CdGa4Bi4O (R3m)

CdGa4Bi4O was derived from CdGa4Bi4S (R3m; itself a constructed crystal) by replacing S by O.

Method
r2SCAN: meta-GGA DFT, gave the structure
PBEsol: plane-wave DFT, relaxed for itself
MACE-MPA-0: machine-learned potential, relaxed for itself

Computing times, on virtual CPUs of a shared AMD EPYC server
Method | k-points | One run
r2SCAN | 8×8×8 | 2.6 min on 2 CPUs
PBEsol | 8×8×8 | 3 min on 1 CPU
r2SCAN (second run) | 8×8×8 | 3.1 min on 1 CPU
HSE06 | 8×8×8 | 2.6 min on 16 CPUs
HISS | 8×8×8 | 2.9 min on 16 CPUs
MACE-MPA-0 | n/a | under 1 s on 1 CPU
One run is the wall time to compute the 10-atom cell from scratch, at fixed geometry with those k-points, plus any analysis of its bands, orbitals and charges, which differs between methods.

A machine-learned potential finds that this structure, once disturbed, distorts and gains at least 34 meV per atom. The density of states is a broadened average over interpolated bands, and can be 20% or more from the value at the Fermi level itself.

Structure
data_CdGa4Bi4O
_symmetry_space_group_name_H-M 'R3m'
_symmetry_Int_Tables_number 160
_cell_length_a 4.39
_cell_length_b 4.39
_cell_length_c 51.846
_cell_angle_alpha 90
_cell_angle_beta 90
_cell_angle_gamma 120
loop_
_atom_site_label
_atom_site_fract_x
_atom_site_fract_y
_atom_site_fract_z
O1 0 0 0.349
Ga1 0 0 0.1948
Ga2 0 0 0.3845
Ga3 0 0 0.5998
Ga4 0 0 0.7899
Cd1 0 0 0.0063
Bi1 0 0 0.1419
Bi2 0 0 0.5467
Bi3 0 0 0.7371
Bi4 0 0 0.9512

Properties
Property | Method and value
Formation energy (eV/atom) | r2SCAN gives −0.189, PBEsol gives −0.102, MACE-MPA-0 gives −0.165
Volume per atom (Å³) | r2SCAN gives 28.85, PBEsol gives 28.50, MACE-MPA-0 gives 29.29
Density of states at E_F (states/eV per atom) | r2SCAN gives 0.09, PBEsol gives 0.15
Highest phonon at Γ (cm⁻¹) | r2SCAN gives 590, PBEsol gives 571, MACE-MPA-0 gives 545

It has no band gap in r2SCAN. It has none in HSE06 or HISS either.

Stability
At 0 K, r2SCAN finds it unstable, with imaginary vibration at the zone centre (down to 57i cm⁻¹).